Relaxed crystal structures

Ag2PbTe3 (P-3m1), relaxed in r2SCAN+rVV10:
{"group": "P-3m1", "cell": {"a": 4.247, "c": 10.408}, "sites": [["Pb", "1a", 0, 0, 0], ["Te", "2d", "1/3", "2/3", 0.1929], ["Ag", "2d", "1/3", "2/3", 0.6555], ["Te", "1b", 0, 0, 0.5]]}

TlAgTe2 (P4/nmm), relaxed in r2SCAN+rVV10:
{"group": "P4/nmm", "origin": 2, "cell": {"a": 4.369, "c": 12.307}, "sites": [["Te", "2a", 0.75, 0.25, 0], ["Ag", "2b", 0.75, 0.25, 0.5], ["Tl", "2c", 0.25, 0.25, 0.237], ["Te", "2c", 0.25, 0.25, 0.651]]}

K2Ag2PdTe3 (P4/nmm), relaxed in r2SCAN+rVV10:
{"group": "P4/nmm", "origin": 2, "cell": {"a": 4.594, "c": 21.207}, "sites": [["Pd", "2a", 0.75, 0.25, 0], ["Te", "2c", 0.25, 0.25, 0.064], ["K", "2c", 0.25, 0.25, 0.8447], ["Te", "2c", 0.25, 0.25, 0.2269], ["Ag", "4f", 0.75, 0.25, 0.3068], ["Te", "2c", 0.25, 0.25, 0.6086], ["K", "2c", 0.25, 0.25, 0.438]]}

Cs2Ag2PdTe3 (P21/m), relaxed in r2SCAN+rVV10:
{"group": "P2_1/m", "cell": {"a": 4.87, "b": 4.822, "c": 21.709, "beta": 90.54}, "sites": [["Cs", "2e", 0.2366, 0.25, 0.1523], ["Cs", "2e", 0.249, 0.25, 0.5619], ["Ag", "2e", 0.7462, 0.25, 0.3001], ["Ag", "2e", 0.7554, 0.25, 0.7006], ["Pd", "2e", 0.8383, 0.25, 0.0057], ["Te", "2e", 0.2487, 0.25, 0.3758], ["Te", "2e", 0.2581, 0.25, 0.7703], ["Te", "2e", 0.3311, 0.25, 0.9575]]}

K2Ag2PdTe3 (P-4m2), relaxed in r2SCAN:
{"group": "P-4m2", "cell": {"a": 4.623, "c": 21.444}, "sites": [["Ag", "1a", 0, 0, 0], ["Ag", "1b", 0.5, 0.5, 0], ["Te", "2g", 0, 0.5, 0.0787], ["K", "2g", 0, 0.5, 0.8443], ["Te", "2g", 0, 0.5, 0.2411], ["Pd", "2e", 0, 0, 0.31], ["Ag", "2f", 0.5, 0.5, 0.312], ["Te", "2g", 0, 0.5, 0.6122], ["K", "2g", 0, 0.5, 0.4378]]}

Rb2Ag2PdTe3 (P21/m), relaxed in r2SCAN+rVV10:
{"group": "P2_1/m", "cell": {"a": 4.733, "b": 4.69, "c": 21.24, "beta": 90.03}, "sites": [["Rb", "2e", 0.2295, 0.25, 0.1517], ["Rb", "2e", 0.2481, 0.25, 0.5626], ["Ag", "2e", 0.7643, 0.25, 0.3017], ["Ag", "2e", 0.7746, 0.25, 0.6985], ["Pd", "2e", 0.8096, 0.25, 0.0032], ["Te", "2e", 0.2563, 0.25, 0.3829], ["Te", "2e", 0.2721, 0.25, 0.774], ["Te", "2e", 0.3009, 0.25, 0.9428]]}

Cs2Ag2PtTe3 (P21/m), relaxed in r2SCAN:
{"group": "P2_1/m", "cell": {"a": 4.883, "b": 4.864, "c": 22.334, "beta": 90.55}, "sites": [["Cs", "2e", 0.2348, 0.25, 0.1554], ["Cs", "2e", 0.253, 0.25, 0.563], ["Ag", "2e", 0.7396, 0.25, 0.3014], ["Ag", "2e", 0.7561, 0.25, 0.6989], ["Pt", "2e", 0.8369, 0.25, 0.0055], ["Te", "2e", 0.2438, 0.25, 0.3758], ["Te", "2e", 0.2593, 0.25, 0.7672], ["Te", "2e", 0.3327, 0.25, 0.96]]}

CsRbAg2PdTe3 (P21/m), relaxed in r2SCAN:
{"group": "P2_1/m", "cell": {"a": 4.897, "b": 4.85, "c": 21.615, "beta": 89.51}, "sites": [["Rb", "2e", 0.2578, 0.25, 0.1534], ["Cs", "2e", 0.2479, 0.25, 0.5651], ["Ag", "2e", 0.756, 0.25, 0.2951], ["Ag", "2e", 0.7396, 0.25, 0.7054], ["Pd", "2e", 0.8392, 0.25, 0.0062], ["Te", "2e", 0.2538, 0.25, 0.3718], ["Te", "2e", 0.2372, 0.25, 0.7763], ["Te", "2e", 0.335, 0.25, 0.9586]]}

CsRbAg2PdTe3 (P21/m), relaxed in r2SCAN+rVV10:
{"group": "P2_1/m", "cell": {"a": 4.847, "b": 4.801, "c": 21.351, "beta": 90.46}, "sites": [["Cs", "2e", 0.2355, 0.25, 0.1553], ["Rb", "2e", 0.252, 0.25, 0.5636], ["Ag", "2e", 0.7444, 0.25, 0.3069], ["Ag", "2e", 0.757, 0.25, 0.6937], ["Pd", "2e", 0.8388, 0.25, 0.006], ["Te", "2e", 0.2464, 0.25, 0.3859], ["Te", "2e", 0.2593, 0.25, 0.7649], ["Te", "2e", 0.3324, 0.25, 0.9563]]}

CsRbAg2PdTe3 (Pbcm), relaxed in r2SCAN+rVV10:
{"group": "Pbcm", "cell": {"a": 23.504, "b": 6.632, "c": 6.758}, "sites": [["Pd", "4d", -0.0001, 0.0006, 0.25], ["Te", "4c", 0.0522, 0.25, 0], ["Cs", "4d", 0.1815, 0.9898, 0.25], ["Te", "4d", 0.2534, 0.4967, 0.25], ["Ag", "4c", 0.3214, 0.25, 0], ["Ag", "4c", 0.6793, 0.25, 0], ["Te", "4d", 0.3947, -0.0009, 0.25], ["Rb", "4d", 0.443, 0.4994, 0.25]]}

CsRbAg2PdTe3 (Cmce), relaxed in r2SCAN+rVV10:
{"group": "Cmce", "cell": {"a": 6.74, "b": 6.652, "c": 43.696}, "sites": [["Cs", "8f", 0, 0.2325, 0.0772], ["Rb", "8f", 0, 0.2359, 0.2807], ["Ag", "16g", 0.2473, 0.015, 0.8462], ["Pd", "8d", 0.2144, 0, 0], ["Te", "8f", 0, 0.2163, 0.4728], ["Te", "8f", 0, 0.2329, 0.3821], ["Te", "8f", 0, 0.2365, 0.1934]]}
